Relaxed structures from a DFT study of these cases:
- Sb in place of one Ru atom in the top plane of the Ru(0001) surface
- Sb in place of one Ru atom 2.1 Å below the Ru(0001) surface
- Sb in place of one Ru atom 4.2 Å below the Ru(0001) surface

They can include metastable forms, forms that only their symmetry keeps from distorting, and reference structures, such as a clean host or a free molecule. Many lattices were held, and may come from another functional. Learned potentials proposed many of the starting structures, and made any amorphous part.

A slab (53 Ru and 1 Sb atoms), relaxed in rev-vdW-DF2 with the first 18 atoms held:
54
Lattice="8.127 0 0 -4.0635 7.0382 0 0 0 24.2" pbc="T T F"
Ru 0 1.564 5.5
Ru 2.709 1.564 5.5
Ru 5.418 1.564 5.5
Ru -1.355 3.91 5.5
Ru 1.354 3.91 5.5
Ru 4.064 3.91 5.5
Ru -2.709 6.256 5.5
Ru 0 6.256 5.5
Ru 2.709 6.256 5.5
Ru 1.355 0.782 7.637
Ru 4.064 0.782 7.637
Ru 6.772 0.782 7.637
Ru 0 3.128 7.637
Ru 2.709 3.128 7.637
Ru 5.418 3.128 7.637
Ru -1.355 5.474 7.637
Ru 1.355 5.474 7.637
Ru 4.064 5.474 7.637
Ru -0.001 1.565 9.766
Ru 2.709 1.565 9.766
Ru 5.418 1.566 9.753
Ru -1.356 3.91 9.753
Ru 1.354 3.908 9.756
Ru 4.064 3.91 9.753
Ru -2.709 6.256 9.766
Ru -0.002 6.258 9.756
Ru 2.711 6.258 9.756
Ru 1.354 0.783 11.927
Ru 4.063 0.78 11.917
Ru 6.772 0.78 11.917
Ru 0.002 3.13 11.917
Ru 2.705 3.13 11.917
Ru 5.417 3.129 11.931
Ru -1.353 5.476 11.917
Ru 1.354 5.475 11.931
Ru 4.06 5.476 11.917
Ru 5.417 1.579 14.029
Ru -1.368 3.904 14.029
Ru 4.075 3.904 14.029
Ru 0.002 1.563 14.065
Ru 2.705 1.563 14.065
Ru 1.353 3.909 14.058
Ru -2.71 6.26 14.065
Ru -0.003 6.258 14.058
Ru 2.71 6.258 14.058
Ru 4.016 0.714 16.131
Ru 6.817 0.715 16.131
Ru 1.353 0.783 16.149
Ru 0.08 3.124 16.131
Ru 2.625 3.124 16.131
Ru -1.32 5.549 16.131
Ru 1.353 5.475 16.105
Ru 4.026 5.549 16.131
Sb 5.416 3.128 16.577

A slab (53 Ru and 1 Sb atoms), relaxed in rev-vdW-DF2 with the first 18 atoms held:
54
Lattice="8.127 0 0 -4.0635 7.0382 0 0 0 24.2" pbc="T T F"
Ru 0 1.564 5.5
Ru 2.709 1.564 5.5
Ru 5.418 1.564 5.5
Ru -1.355 3.91 5.5
Ru 1.354 3.91 5.5
Ru 4.064 3.91 5.5
Ru -2.709 6.256 5.5
Ru 0 6.256 5.5
Ru 2.709 6.256 5.5
Ru 1.355 0.782 7.637
Ru 4.064 0.782 7.637
Ru 6.772 0.782 7.637
Ru 0 3.128 7.637
Ru 2.709 3.128 7.637
Ru 5.418 3.128 7.637
Ru -1.355 5.474 7.637
Ru 1.355 5.474 7.637
Ru 4.064 5.474 7.637
Ru 0.005 1.566 9.749
Ru 2.704 1.567 9.749
Ru -1.35 3.913 9.749
Ru 4.059 3.913 9.749
Ru 0 6.25 9.749
Ru 2.709 6.251 9.749
Ru 5.418 1.564 9.782
Ru 1.355 3.91 9.764
Ru -2.709 6.256 9.753
Ru 1.355 0.781 11.926
Ru 4.037 0.766 11.886
Ru 6.8 0.767 11.887
Ru 0.001 3.129 11.922
Ru 2.709 3.128 11.922
Ru 5.419 3.16 11.887
Ru -1.355 5.475 11.926
Ru 1.355 5.474 11.922
Ru 4.065 5.475 11.926
Ru 0.057 1.574 14.087
Ru 2.655 1.574 14.087
Sb 5.419 1.565 14.082
Ru 1.356 3.911 14.084
Ru -1.318 3.955 14.087
Ru 4.029 3.955 14.087
Ru -0.019 6.204 14.087
Ru 2.731 6.204 14.087
Ru -2.708 6.257 14.082
Ru 0.02 3.14 16.15
Ru 1.356 5.454 16.15
Ru 1.355 0.799 16.154
Ru 4.013 0.753 16.199
Ru 6.826 0.753 16.198
Ru 2.692 3.14 16.15
Ru 5.42 3.189 16.199
Ru -1.34 5.467 16.154
Ru 4.052 5.468 16.154

A slab (53 Ru and 1 Sb atoms), relaxed in rev-vdW-DF2 with the first 18 atoms held:
54
Lattice="8.127 0 0 -4.0635 7.0382 0 0 0 24.2" pbc="T T F"
Ru 0 1.564 5.5
Ru 2.709 1.564 5.5
Ru 5.418 1.564 5.5
Ru -1.355 3.91 5.5
Ru 1.354 3.91 5.5
Ru 4.064 3.91 5.5
Ru -2.709 6.256 5.5
Ru 0 6.256 5.5
Ru 2.709 6.256 5.5
Ru 1.355 0.782 7.637
Ru 4.064 0.782 7.637
Ru 6.772 0.782 7.637
Ru 0 3.128 7.637
Ru 2.709 3.128 7.637
Ru 5.418 3.128 7.637
Ru -1.355 5.474 7.637
Ru 1.355 5.474 7.637
Ru 4.064 5.474 7.637
Ru 2.709 1.535 9.721
Ru 1.33 3.924 9.721
Ru 4.088 3.924 9.721
Ru 0.004 1.566 9.76
Ru 5.414 1.565 9.76
Ru -1.355 3.908 9.767
Ru -2.711 6.256 9.767
Ru 0.001 6.256 9.767
Ru 2.709 6.251 9.76
Ru 6.772 0.781 11.946
Sb 2.709 3.127 11.935
Ru 1.315 0.73 11.958
Ru 4.103 0.73 11.958
Ru -0.063 3.118 11.958
Ru 5.481 3.118 11.958
Ru -1.355 5.473 11.967
Ru 1.331 5.532 11.958
Ru 4.087 5.533 11.958
Ru -0.007 1.558 14.115
Ru 5.424 1.558 14.114
Ru -1.354 3.91 14.12
Ru -2.707 6.253 14.121
Ru -0.002 6.253 14.12
Ru 2.709 6.263 14.114
Ru 2.709 1.55 14.167
Ru 1.344 3.915 14.167
Ru 4.074 3.915 14.167
Ru 1.35 0.774 16.187
Ru 4.068 0.774 16.187
Ru 6.772 0.78 16.174
Ru -0.007 3.126 16.187
Ru 2.709 3.126 16.189
Ru 5.425 3.125 16.187
Ru -1.354 5.472 16.17
Ru 1.351 5.479 16.187
Ru 4.066 5.479 16.188
